Relaxed structures from a DFT study of interstitial H in amorphous In-Ga-Zn oxide (In:Ga:Zn = 1:4:1)

They can include metastable forms and reference structures, such as a clean host or a free molecule. Learned potentials proposed many of the starting structures, and made any amorphous part.

A periodic cell (Ga48HIn12O102Zn12, charge -1), relaxed in r2SCAN:
175
Lattice="12.9088 0 0 0 12.9088 0 0 0 12.9088" pbc="T T T"
O 8.155 1.331 0.202
O 10.91 9.295 0.215
In 1.395 0.156 0.284
O 4.719 10.818 0.292
O 6.883 6.016 0.537
Ga 7.305 4.124 0.57
H 8.534 10.184 0.637
O 12.609 1.291 0.702
Zn 11.073 0.139 0.915
O 0.127 3.72 0.941
Ga 6.128 9.788 0.934
Ga 0.854 5.408 1.097
O 12.835 11.505 1.097
Ga 8.811 6.618 1.248
Ga 4.663 12.44 1.179
O 10.215 1.98 1.273
O 4.277 6.376 1.404
O 3.866 2.904 1.542
In 11.841 7.945 1.517
O 2.818 12.363 1.532
O 8.86 4.782 1.635
O 6.849 11.213 1.837
O 6.987 2.855 1.923
Ga 11.808 2.696 1.995
O 2.315 9.638 1.978
Ga 8.533 1.703 2.128
O 0.646 6.946 2.07
Ga 5.956 6.965 2.109
O 7.663 7.779 2.165
O 5.218 8.73 2.171
O 10.21 7.123 2.396
Ga 0.768 10.578 2.509
O 4.905 0.393 2.802
Ga 2.558 3.157 2.802
O 1.708 4.758 2.827
O 9.061 12.887 2.908
In 5.373 2.467 3.094
O 11.369 4.128 3.123
Zn 3.574 5.719 3.098
Ga 3.647 9.027 3.079
O 12.666 9.164 3.096
Ga 8.048 11.232 3.234
Ga 9.531 4.387 3.32
O 11.855 1.333 3.447
O 1.808 1.612 3.378
Zn 2.884 12.855 3.489
O 5.558 6.052 3.655
O 8.955 2.641 3.752
O 2.885 7.455 3.785
Ga 0.879 7.772 3.803
O 9.295 10.045 3.84
In 8.925 7.944 3.937
O 1.332 11.625 3.882
O 3.938 3.766 4.042
Ga 10.511 0.213 4.129
Zn 0.038 4.735 4.129
O 8.827 5.704 4.439
O 4.192 10.148 4.411
Zn 5.664 12.62 4.464
Ga 0.402 1.574 4.573
O 11.453 11.606 4.55
O 6.949 11.316 4.73
O 12.766 6.511 4.752
O 6.184 1.608 4.892
Zn 6.051 9.64 5.142
O 7.192 8.044 5.185
O 0.449 3.234 5.329
Ga 6.031 6.596 5.348
O 3.858 12.802 5.338
O 10.43 8.32 5.434
O 1.429 8.603 5.427
Ga 10.549 10.18 5.429
Ga 0.322 11.433 5.424
In 8.101 1.893 5.611
O 9.773 0.658 5.746
Ga 2.932 7.534 5.803
Ga 3.912 4.363 5.855
Ga 3.492 11.048 5.885
O 0.451 0.36 5.962
Ga 11.646 7.13 6.04
O 4.752 7.788 6.027
Ga 8.888 5.372 6.234
O 2.643 5.697 6.15
O 5.595 4.977 6.263
Zn 4.463 1.367 6.55
O 12.328 10.198 6.495
O 8.258 3.676 6.558
O 1.854 10.997 6.64
O 3.117 2.916 6.656
O 10.618 5.707 6.658
Ga 1.349 3.365 6.946
O 9.532 10.875 6.866
O 4.88 10.419 7
Ga 0.978 9.365 7.238
O 7.625 6.028 7.445
Ga 9.938 12.621 7.42
O 5.84 2.439 7.581
O 2.416 8.089 7.649
Ga 6.724 4.125 7.675
O 12.497 7.581 7.683
Zn 5.3 8.551 7.739
Ga 0.428 0.373 7.807
O 0.355 4.67 7.771
O 8.566 0.962 8.025
Zn 11.335 4.699 8.073
In 1.521 6.283 8.13
O 11.594 0.039 8.251
O 4.523 0.253 8.305
O 0.885 2.125 8.268
Ga 5.08 11.452 8.54
O 10.972 2.909 8.6
O 9.522 8.019 8.624
In 8.713 10.011 8.652
O 6.983 8.707 8.832
Ga 7.917 7.088 8.902
O 6.904 11.373 8.901
Ga 9.268 2.376 9.029
Ga 11.211 7.44 9.029
O 1.568 12.708 9.134
Ga 5.25 1.761 9.186
O 8.116 3.737 9.172
O 4.607 7.448 9.151
O 1.319 9.753 9.203
O 5.761 4.482 9.305
O 2.852 5.059 9.259
O 9.487 11.859 9.345
Ga 12.536 2.698 9.528
Ga 7.863 12.797 9.63
Ga 4.493 5.711 9.657
O 10.957 5.741 9.687
In 3.002 8.625 9.789
O 4.475 10.252 9.832
Zn 2.255 1.275 10.179
O 1.309 7.045 10.229
Ga 1.149 11.266 10.168
O 6.695 1.257 10.26
O 3.9 2.246 10.316
In 11.064 12.789 10.406
O 7.467 6.254 10.507
Zn 6.217 9.707 10.518
O 9.489 1.388 10.627
Ga 7.134 4.262 10.642
O 11.548 8.292 10.624
O 12.565 1.321 10.775
O 0.341 3.858 10.756
Zn 1.723 5.116 10.819
O 12.353 11.219 10.844
O 8.913 9.678 10.918
O 4.815 6.073 11.49
Ga 0.208 7.736 11.508
O 7.484 12.018 11.476
In 10.749 5.28 11.705
Ga 10.027 8.484 11.699
O 2.076 11.656 11.731
Ga 6.433 6.931 11.879
O 3.255 8.313 11.921
O 11.087 3.301 12.031
O 8.553 4.019 11.98
Ga 6.782 0.728 12.073
O 1.985 1.897 12.131
O 6.056 3.557 12.109
Ga 0.047 2.661 12.228
O 6.419 8.747 12.24
Ga 9.501 2.378 12.254
Ga 8.799 11.021 12.285
In 4.113 2.612 12.391
O 9.51 6.873 12.422
O 10.429 11.971 12.413
O 0.651 9.204 12.522
Ga 12.163 10.527 12.533
O 2.176 5.428 12.679
O 12.373 6.411 12.661
Ga 3.54 6.662 12.702
O 5.125 0.765 12.796
In 2.757 10.057 12.894

A periodic cell (Ga48HIn12O102Zn12, charge -1), relaxed in HSE06:
175
Lattice="12.9088 0 0 0 12.9088 0 0 0 12.9088" pbc="T T T"
O 8.16 1.348 0.204
O 10.945 9.278 0.213
In 1.389 0.154 0.264
O 4.701 10.825 0.323
O 6.88 6.014 0.542
Ga 7.304 4.123 0.565
H 8.587 10.14 0.635
O 12.622 1.292 0.705
Zn 11.086 0.139 0.899
O 0.133 3.719 0.94
Ga 6.119 9.796 0.936
Ga 0.859 5.404 1.095
O 12.851 11.502 1.081
Ga 4.631 12.457 1.177
O 10.227 1.971 1.262
Ga 8.812 6.615 1.253
O 4.274 6.419 1.39
O 3.872 2.894 1.536
In 11.833 7.936 1.532
O 2.799 12.403 1.529
O 8.863 4.786 1.63
O 6.904 11.196 1.802
O 6.998 2.861 1.924
Ga 11.81 2.693 1.991
O 2.333 9.662 1.957
Ga 8.547 1.709 2.118
O 0.613 6.919 2.087
Ga 5.955 6.971 2.111
O 7.666 7.756 2.18
O 5.234 8.743 2.19
O 10.203 7.131 2.402
Ga 0.783 10.583 2.493
O 4.896 0.387 2.802
Ga 2.579 3.152 2.81
O 1.73 4.751 2.815
O 9.06 12.898 2.923
In 5.384 2.454 3.077
O 11.381 4.129 3.108
Zn 3.561 5.739 3.073
Ga 3.645 9.033 3.07
O 12.689 9.164 3.071
Ga 8.06 11.229 3.225
Ga 9.55 4.406 3.306
O 1.812 1.628 3.408
O 11.852 1.336 3.455
Zn 2.875 12.866 3.496
O 5.532 6.057 3.646
O 8.987 2.659 3.725
O 2.868 7.472 3.771
Ga 0.869 7.771 3.808
In 8.922 7.943 3.944
O 9.291 10.039 3.854
O 1.323 11.627 3.875
O 3.959 3.741 4.039
Ga 10.511 0.216 4.139
Zn 0.041 4.744 4.124
O 8.846 5.696 4.446
O 4.18 10.139 4.413
Zn 5.676 12.643 4.477
Ga 0.394 1.581 4.581
O 11.442 11.609 4.567
O 6.937 11.304 4.695
O 6.239 1.613 4.84
O 12.754 6.515 4.757
Zn 6.05 9.631 5.107
O 7.18 8.024 5.171
O 0.43 3.239 5.332
Ga 6.008 6.59 5.336
O 10.429 8.319 5.433
O 1.425 8.593 5.428
Ga 10.543 10.178 5.441
Ga 0.321 11.434 5.42
O 3.872 12.802 5.355
In 8.129 1.927 5.547
O 9.757 0.665 5.75
Ga 3.911 4.355 5.842
Ga 2.925 7.53 5.797
Ga 3.503 11.046 5.886
O 0.443 0.359 5.964
Ga 11.634 7.122 6.049
O 4.743 7.785 6.02
O 2.653 5.696 6.136
Ga 8.882 5.361 6.239
O 5.59 4.975 6.257
O 12.335 10.199 6.489
Zn 4.385 1.354 6.61
O 3.089 2.926 6.648
O 8.238 3.668 6.554
O 1.859 10.99 6.618
O 10.607 5.702 6.668
Ga 1.326 3.376 6.945
O 9.534 10.872 6.884
O 4.879 10.421 7.007
Ga 0.983 9.369 7.224
Ga 9.923 12.622 7.424
O 7.633 6.013 7.455
O 5.793 2.439 7.594
O 2.402 8.082 7.643
Ga 6.707 4.11 7.675
O 12.481 7.579 7.684
Zn 5.296 8.549 7.731
Ga 0.401 0.388 7.807
O 0.361 4.695 7.764
O 8.573 0.938 8.063
Zn 11.344 4.71 8.088
In 1.528 6.289 8.134
O 11.574 0.048 8.256
O 4.518 0.236 8.34
O 0.846 2.137 8.258
Ga 5.086 11.438 8.549
O 10.956 2.927 8.626
O 9.518 8.019 8.632
In 8.717 10.002 8.665
O 6.987 8.698 8.827
Ga 7.918 7.082 8.902
O 6.906 11.356 8.921
Ga 9.262 2.362 9.046
Ga 11.209 7.448 9.033
O 4.586 7.457 9.14
O 1.543 12.727 9.132
Ga 5.264 1.74 9.205
O 8.086 3.701 9.175
O 1.34 9.77 9.187
O 5.766 4.512 9.3
O 2.85 5.08 9.269
O 9.489 11.835 9.365
Ga 12.514 2.681 9.543
Ga 7.871 12.775 9.641
Ga 4.492 5.725 9.656
O 10.963 5.754 9.701
In 2.996 8.63 9.781
O 4.472 10.245 9.834
Zn 2.267 1.271 10.188
O 1.299 7.053 10.221
Ga 1.151 11.273 10.157
O 6.701 1.228 10.274
O 3.917 2.233 10.332
In 11.058 12.774 10.409
O 7.47 6.259 10.513
Zn 6.209 9.68 10.509
O 9.506 1.389 10.644
Ga 7.127 4.27 10.641
O 11.547 8.294 10.627
O 12.539 1.316 10.791
O 0.348 3.836 10.753
Zn 1.702 5.124 10.817
O 12.362 11.223 10.842
O 8.92 9.659 10.925
O 4.818 6.098 11.482
Ga 0.207 7.74 11.506
O 7.507 12.011 11.493
In 10.766 5.296 11.708
Ga 10.037 8.478 11.711
O 2.077 11.656 11.723
Ga 6.44 6.929 11.889
O 3.251 8.324 11.903
O 11.087 3.327 12.046
O 8.54 4.014 11.979
Ga 6.802 0.71 12.085
O 1.989 1.887 12.127
O 6.043 3.576 12.108
Ga 0.046 2.661 12.232
O 6.407 8.746 12.248
Ga 9.506 2.393 12.251
Ga 8.815 11.003 12.288
In 4.13 2.594 12.394
O 9.523 6.869 12.433
O 10.442 11.956 12.412
O 0.671 9.211 12.497
Ga 12.182 10.519 12.525
O 2.17 5.458 12.674
O 12.377 6.419 12.656
Ga 3.54 6.677 12.687
O 5.144 0.762 12.801
In 2.759 10.057 12.873

A periodic cell (Ga48HIn12O102Zn12, charge -1), relaxed in r2SCAN:
175
Lattice="12.9088 0 0 0 12.9088 0 0 0 12.9088" pbc="T T T"
O 12.082 6.329 0.034
O 0.375 8.988 0.007
O 8.113 1.235 0.118
O 1.734 6.564 0.248
In 1.338 0.119 0.476
O 6.771 6.145 0.489
O 10.713 9.403 0.451
Ga 7.271 4.255 0.553
H 1.19 9.101 0.56
O 5.082 10.948 0.575
O 12.481 1.286 0.777
O 0.074 3.733 0.949
Zn 10.885 0.215 1.045
Ga 6.353 9.56 1.005
O 12.796 11.523 1.15
O 10.083 2.167 1.234
O 7.889 10.711 1.151
Ga 4.746 12.657 1.176
Ga 0.699 5.436 1.323
Ga 8.578 6.807 1.279
O 4.29 5.757 1.51
O 2.302 9.868 1.558
O 3.903 2.533 1.675
O 8.676 4.971 1.708
In 11.669 7.91 1.66
O 4.897 8.55 1.708
O 2.981 12.623 1.664
O 6.982 2.933 1.814
Ga 8.428 1.714 2.044
Ga 11.742 2.749 2.001
Ga 5.719 6.871 2.049
O 7.356 8.041 2.082
O 5.852 0.403 2.463
O 9.93 7.262 2.468
Ga 0.79 10.546 2.459
O 12.897 6.533 2.629
O 9.307 12.837 2.683
O 1.757 4.695 2.812
Ga 3.478 9.074 2.776
Ga 2.652 3.13 2.861
Ga 8.394 11.119 2.934
In 5.504 2.411 3.104
O 12.739 9.126 3.079
O 11.217 4.143 3.163
Ga 9.38 4.395 3.328
Zn 3.406 5.812 3.335
O 2.588 7.584 3.308
Zn 2.734 0.017 3.549
O 11.804 1.424 3.487
O 1.723 1.669 3.454
O 8.773 2.615 3.731
O 5.438 6.238 3.741
O 9.493 10.002 3.847
O 1.383 11.531 3.857
Ga 0.825 7.756 3.961
O 6.914 11.06 4.018
Ga 10.56 0.213 4.122
O 4.072 3.544 4.104
In 8.885 7.968 4.098
Zn 12.748 4.949 4.15
O 4.184 10.076 4.153
Zn 5.799 12.544 4.262
O 8.755 5.707 4.518
Ga 0.323 1.732 4.636
O 11.523 11.634 4.575
O 6.177 1.479 4.995
Zn 5.988 9.599 4.951
O 3.97 12.765 5.058
O 12.893 6.584 5.183
O 0.338 3.396 5.347
O 7.175 8.09 5.261
Ga 5.977 6.663 5.428
O 1.664 8.703 5.415
Ga 0.386 11.479 5.417
O 2.864 5.73 5.462
Ga 10.667 10.171 5.457
O 10.416 8.323 5.586
Ga 3.517 11.002 5.63
O 9.722 0.627 5.686
In 8.083 1.921 5.688
Ga 3.985 4.321 5.818
O 0.47 0.407 5.94
Ga 2.93 7.48 6
O 4.731 7.868 6.124
O 5.617 5.029 6.301
Ga 8.865 5.385 6.315
Ga 11.611 7.162 6.312
Zn 4.525 1.415 6.378
O 12.448 10.167 6.452
O 8.228 3.698 6.638
O 1.974 11.079 6.572
O 3.058 2.981 6.659
O 4.993 10.522 6.732
O 10.573 5.705 6.78
O 9.606 10.91 6.842
Ga 1.294 3.498 6.94
Ga 1.138 9.442 7.229
Ga 9.977 12.667 7.389
O 7.626 6.095 7.527
O 5.758 2.573 7.589
Ga 6.668 4.22 7.749
O 2.307 7.957 7.714
Ga 0.435 0.439 7.799
O 0.356 4.832 7.772
Zn 5.303 8.74 7.788
O 8.606 1.041 7.968
O 12.388 7.639 7.959
O 4.494 0.321 8.087
O 0.756 2.208 8.182
Zn 11.361 4.766 8.218
O 11.601 0.041 8.25
Ga 5.177 11.566 8.282
O 10.937 2.958 8.639
In 1.259 6.421 8.635
In 8.726 10.073 8.583
O 7.005 11.54 8.606
O 7.012 8.833 8.837
O 9.52 8.108 8.858
Ga 9.234 2.461 9.03
O 2.907 5.158 9.012
Ga 7.887 7.186 8.97
Ga 5.099 1.789 9.105
O 1.415 9.86 9.129
O 8.03 3.776 9.224
O 4.565 7.66 9.186
O 1.481 12.704 9.158
Ga 11.185 7.512 9.343
O 9.479 11.881 9.342
O 5.674 4.649 9.365
Ga 7.871 12.897 9.521
Ga 12.482 2.626 9.573
O 4.652 10.44 9.644
Ga 4.413 5.924 9.678
O 10.947 5.758 9.851
In 3.053 8.826 10.036
O 6.587 1.256 10.149
O 3.712 2.216 10.245
Ga 1.087 11.257 10.218
Zn 2.392 3.842 10.299
In 11.029 12.745 10.441
Zn 2.283 0.886 10.52
O 7.374 6.339 10.548
O 1.478 7.294 10.483
Zn 6.346 10.057 10.541
O 9.386 1.38 10.589
O 0.511 3.737 10.69
Ga 7.065 4.374 10.663
O 12.489 1.249 10.809
O 11.629 8.226 10.962
O 12.318 11.141 10.974
O 8.902 9.771 11.149
O 7.346 11.954 11.365
O 4.566 6.514 11.512
O 2.099 11.825 11.723
In 10.552 5.279 11.85
Ga 6.292 7.094 11.841
Ga 10.023 8.533 11.85
Ga 6.715 0.736 11.948
O 11.097 3.283 11.903
Ga 0.388 7.347 11.921
O 8.577 4.078 12.015
O 6.054 3.671 12.098
O 2.982 4.302 12.088
O 6.402 8.887 12.138
Ga 9.482 2.389 12.223
Ga 0.063 2.652 12.248
O 1.89 1.769 12.251
Ga 8.679 11.138 12.391
In 4.094 2.663 12.489
O 9.352 6.957 12.494
In 3.362 10.147 12.509
O 10.335 11.999 12.509
O 5.011 0.761 12.556
Ga 11.993 10.544 12.675
Ga 3.417 5.88 12.841

A periodic cell (Ga48HIn12O102Zn12, charge -1), relaxed in HSE06:
175
Lattice="12.9088 0 0 0 12.9088 0 0 0 12.9088" pbc="T T T"
O 12.075 6.34 0.03
O 8.117 1.258 0.122
O 1.726 6.53 0.225
In 1.341 0.117 0.457
O 6.769 6.128 0.491
H 1.207 9.102 0.546
O 10.745 9.389 0.454
Ga 7.28 4.247 0.551
O 5.075 10.954 0.569
O 12.5 1.283 0.786
O 0.07 3.73 0.948
Zn 10.903 0.212 1.025
Ga 6.353 9.56 0.997
O 12.815 11.517 1.121
O 10.1 2.149 1.23
O 7.885 10.711 1.163
Ga 4.737 12.66 1.17
Ga 0.705 5.424 1.325
Ga 8.572 6.804 1.286
O 4.284 5.789 1.496
O 2.312 9.879 1.551
O 3.911 2.549 1.67
O 8.677 4.973 1.715
In 11.66 7.886 1.661
O 4.903 8.57 1.726
O 2.972 12.64 1.651
O 6.997 2.935 1.827
Ga 8.448 1.72 2.042
Ga 11.747 2.744 2.001
Ga 5.716 6.884 2.042
O 7.345 8.038 2.053
Ga 0.788 10.542 2.44
O 5.821 0.406 2.467
O 9.915 7.279 2.476
O 12.898 6.524 2.619
O 9.297 12.839 2.702
O 1.77 4.686 2.799
Ga 3.478 9.084 2.777
Ga 2.666 3.127 2.87
Ga 8.393 11.117 2.945
O 12.743 9.116 3.043
In 5.508 2.409 3.091
O 11.221 4.137 3.157
Ga 9.391 4.404 3.326
Zn 3.397 5.831 3.315
O 2.574 7.599 3.284
Zn 2.719 0.011 3.545
O 11.805 1.423 3.496
O 1.734 1.679 3.478
O 8.794 2.624 3.722
O 5.434 6.238 3.726
O 1.358 11.535 3.839
Ga 0.818 7.759 3.948
O 9.48 9.998 3.866
O 6.921 11.073 4.032
Ga 10.556 0.218 4.129
O 4.087 3.52 4.108
In 8.902 7.963 4.122
Zn 12.739 4.948 4.159
O 4.181 10.076 4.158
Zn 5.805 12.559 4.264
O 8.781 5.702 4.529
Ga 0.324 1.732 4.642
O 11.509 11.637 4.591
O 6.196 1.491 4.986
Zn 5.997 9.606 4.95
O 3.972 12.768 5.053
O 12.869 6.598 5.166
O 7.168 8.075 5.235
O 0.329 3.392 5.355
O 2.882 5.743 5.428
Ga 5.957 6.666 5.41
O 1.662 8.705 5.388
Ga 0.385 11.477 5.409
Ga 10.662 10.175 5.47
O 10.418 8.328 5.601
Ga 3.535 11.012 5.633
O 9.709 0.636 5.688
In 8.095 1.942 5.652
Ga 3.984 4.329 5.804
O 0.46 0.401 5.942
Ga 2.924 7.485 5.978
O 4.725 7.87 6.121
O 5.612 5.04 6.296
Ga 8.867 5.371 6.324
Ga 11.606 7.156 6.323
Zn 4.526 1.423 6.382
O 12.458 10.168 6.449
O 1.98 11.073 6.546
O 8.211 3.691 6.634
O 3.042 3.008 6.652
O 5 10.526 6.736
O 10.571 5.699 6.788
Ga 1.28 3.502 6.946
O 9.605 10.916 6.851
Ga 1.153 9.447 7.21
Ga 9.965 12.674 7.39
O 7.642 6.082 7.54
O 5.726 2.591 7.602
Ga 6.657 4.223 7.749
O 2.273 7.941 7.675
Ga 0.412 0.445 7.797
O 0.364 4.844 7.78
Zn 5.282 8.737 7.796
O 8.614 1.023 7.994
O 12.37 7.622 7.97
O 4.518 0.312 8.086
O 0.726 2.21 8.176
Zn 11.369 4.777 8.236
O 11.582 0.047 8.252
Ga 5.193 11.559 8.289
In 1.264 6.431 8.638
In 8.718 10.07 8.569
O 7.017 11.527 8.62
O 10.923 2.975 8.67
O 7.01 8.821 8.827
O 9.512 8.122 8.868
Ga 9.227 2.45 9.043
O 2.895 5.167 9.041
Ga 7.892 7.182 8.972
Ga 5.11 1.773 9.111
O 1.451 9.867 9.114
O 8.009 3.751 9.227
O 4.51 7.671 9.182
O 1.458 12.712 9.153
O 5.684 4.689 9.361
Ga 11.175 7.521 9.352
O 9.481 11.852 9.363
Ga 7.883 12.879 9.54
Ga 12.467 2.608 9.583
O 4.663 10.438 9.645
Ga 4.404 5.936 9.681
O 10.933 5.772 9.866
O 6.592 1.236 10.149
In 3.046 8.838 10.074
O 3.724 2.198 10.249
Ga 1.088 11.256 10.201
Zn 2.392 3.829 10.308
In 11.024 12.726 10.442
Zn 2.307 0.862 10.523
O 1.46 7.313 10.474
Zn 6.35 10.032 10.535
O 9.392 1.375 10.601
O 7.381 6.346 10.556
O 0.51 3.71 10.69
Ga 7.066 4.383 10.66
O 12.455 1.242 10.821
O 11.617 8.235 10.967
O 12.327 11.137 10.967
O 8.882 9.753 11.191
O 7.364 11.967 11.381
O 4.568 6.519 11.509
O 2.105 11.83 11.704
O 11.097 3.296 11.921
In 10.553 5.283 11.852
Ga 6.295 7.082 11.852
Ga 0.388 7.344 11.922
Ga 10.021 8.527 11.869
Ga 6.729 0.743 11.951
O 8.583 4.081 12.016
O 6.068 3.665 12.094
O 3.015 4.291 12.082
O 6.38 8.875 12.141
O 1.885 1.762 12.242
Ga 9.488 2.396 12.22
Ga 0.062 2.646 12.25
Ga 8.682 11.136 12.403
In 4.108 2.659 12.489
O 9.361 6.951 12.512
In 3.364 10.164 12.513
O 10.338 11.987 12.509
O 5.029 0.772 12.565
Ga 12.018 10.52 12.661
Ga 3.419 5.875 12.83
O 0.407 8.99 12.891

A periodic cell (Ga48In12O102Zn12), relaxed in r2SCAN:
174
Lattice="12.9088 0 0 0 12.9088 0 0 0 12.9088" pbc="T T T"
O 8.086 1.327 0.084
In 2.836 10.475 0.14
O 1.912 6.671 0.241
O 6.883 6.221 0.351
O 11.156 9.368 0.391
O 4.944 10.891 0.378
Ga 7.245 4.289 0.493
In 1.266 0.262 0.574
O 12.369 1.283 0.765
O 0.045 3.751 0.902
Zn 10.723 0.267 0.964
Ga 6.369 9.509 1.079
O 0.153 11.406 1.072
Ga 4.75 12.671 1.092
O 10.025 2.246 1.198
Ga 0.852 5.415 1.195
Ga 8.65 6.788 1.181
O 7.83 10.719 1.155
O 4.479 5.791 1.342
O 3.908 2.348 1.649
In 11.727 7.747 1.632
O 2.965 12.393 1.557
O 8.618 4.973 1.681
O 6.903 2.961 1.761
O 2.314 9.645 1.948
Ga 8.371 1.76 1.989
Ga 11.694 2.773 1.954
Ga 5.866 6.859 2
O 7.451 8.023 2.041
O 4.997 8.58 1.977
O 5.809 0.344 2.433
O 9.97 7.208 2.429
O 1.987 4.651 2.528
Ga 0.724 10.427 2.545
O 0.104 6.396 2.596
O 9.269 12.863 2.643
Ga 2.641 3.016 2.789
Ga 8.378 11.148 2.916
In 5.5 2.393 3.107
O 11.126 4.141 3.117
Zn 3.62 5.609 3.105
Ga 3.529 8.88 3.065
O 12.695 8.975 3.074
O 1.708 1.535 3.323
Ga 9.292 4.372 3.291
O 11.772 1.457 3.459
Zn 2.726 12.771 3.522
O 5.579 6.051 3.622
O 8.675 2.605 3.694
O 2.764 7.309 3.664
O 9.43 9.996 3.833
O 1.265 11.548 3.845
Ga 0.811 7.619 3.946
O 4.028 3.605 4.023
In 8.908 7.933 4.043
O 6.864 11.046 3.958
Ga 10.532 0.237 4.083
Zn 12.558 4.914 4.153
Zn 5.728 12.506 4.25
O 4.189 10.032 4.329
O 8.74 5.689 4.488
O 11.446 11.63 4.532
Ga 0.333 1.694 4.568
Zn 6.033 9.485 4.722
O 6.109 1.44 4.971
O 12.774 6.528 5.138
O 7.145 8.014 5.141
O 3.923 12.687 5.083
O 0.427 3.396 5.19
Ga 6.012 6.533 5.328
O 1.554 8.628 5.372
Ga 0.29 11.492 5.412
Ga 10.565 10.188 5.465
O 10.343 8.328 5.579
O 9.688 0.622 5.652
In 8.027 1.874 5.66
Ga 3.95 4.257 5.822
Ga 3.475 10.964 5.783
O 0.404 0.416 5.911
O 2.63 5.524 5.942
Ga 2.876 7.359 5.859
O 4.692 7.703 5.945
O 5.618 4.927 6.221
Ga 8.871 5.326 6.271
Ga 11.555 7.188 6.289
Zn 4.457 1.335 6.423
O 12.329 10.167 6.409
O 1.84 11.034 6.543
O 3.055 2.836 6.566
O 8.23 3.644 6.593
Ga 1.336 3.567 6.822
O 10.547 5.726 6.782
O 9.533 10.924 6.871
Ga 0.986 9.372 7.145
O 4.708 10.399 7.051
O 7.621 6.038 7.442
Ga 9.961 12.665 7.365
Zn 5.453 8.586 7.505
O 5.742 2.523 7.586
O 2.314 7.987 7.621
Ga 6.674 4.175 7.712
O 0.333 4.816 7.726
Ga 0.398 0.477 7.774
O 8.579 1.048 7.926
O 12.463 7.71 7.862
O 0.743 2.251 8.076
O 4.439 0.273 8.176
Zn 11.355 4.793 8.205
O 11.565 0.049 8.253
O 7.108 8.736 8.428
In 1.336 6.363 8.515
Ga 5.02 11.482 8.509
O 10.937 2.986 8.602
In 8.63 10.092 8.668
O 6.852 11.516 8.679
Ga 7.979 7.18 8.831
O 9.595 8.152 8.899
Ga 9.243 2.471 8.993
O 2.963 5.122 8.979
O 4.669 7.667 9.019
Ga 5.056 1.786 9.11
O 1.326 9.89 9.054
O 1.48 12.765 9.127
O 8.046 3.791 9.17
O 5.709 4.661 9.321
Ga 11.299 7.622 9.304
Ga 7.772 0.019 9.386
O 9.371 11.923 9.378
Ga 12.514 2.658 9.491
In 3.045 8.823 9.516
Ga 4.462 5.955 9.58
O 11.117 5.857 9.807
O 4.339 10.517 9.997
O 6.583 1.274 10.123
Ga 1.076 11.301 10.148
O 3.695 2.232 10.273
Zn 2.406 3.871 10.298
O 1.718 7.305 10.352
O 7.446 6.401 10.452
In 10.957 12.793 10.478
Zn 2.265 0.898 10.551
O 9.383 1.462 10.579
O 0.52 3.77 10.641
Ga 7.111 4.434 10.613
O 12.46 1.313 10.772
O 11.826 8.338 10.898
O 12.321 11.252 10.937
O 8.98 9.749 11.22
Zn 5.74 10.581 11.305
O 4.63 6.598 11.39
O 7.183 11.939 11.487
Ga 6.366 7.183 11.714
O 2.083 11.905 11.687
In 10.743 5.375 11.782
Ga 10.238 8.623 11.834
Ga 6.725 0.813 11.918
O 11.097 3.369 11.89
Ga 0.71 7.531 11.863
O 6.044 3.707 12.039
O 8.566 4.158 11.965
O 2.975 4.332 12.105
Ga 9.463 2.494 12.179
Ga 0.024 2.688 12.183
O 6.352 8.926 12.21
O 1.849 1.815 12.277
O 1.14 9.326 12.3
Ga 8.627 11.142 12.361
O 10.169 12.12 12.447
O 4.997 0.768 12.487
In 4.118 2.701 12.475
O 9.587 7.016 12.491
Ga 12.486 10.371 12.521
Ga 3.536 5.929 12.72
O 12.34 6.448 12.836
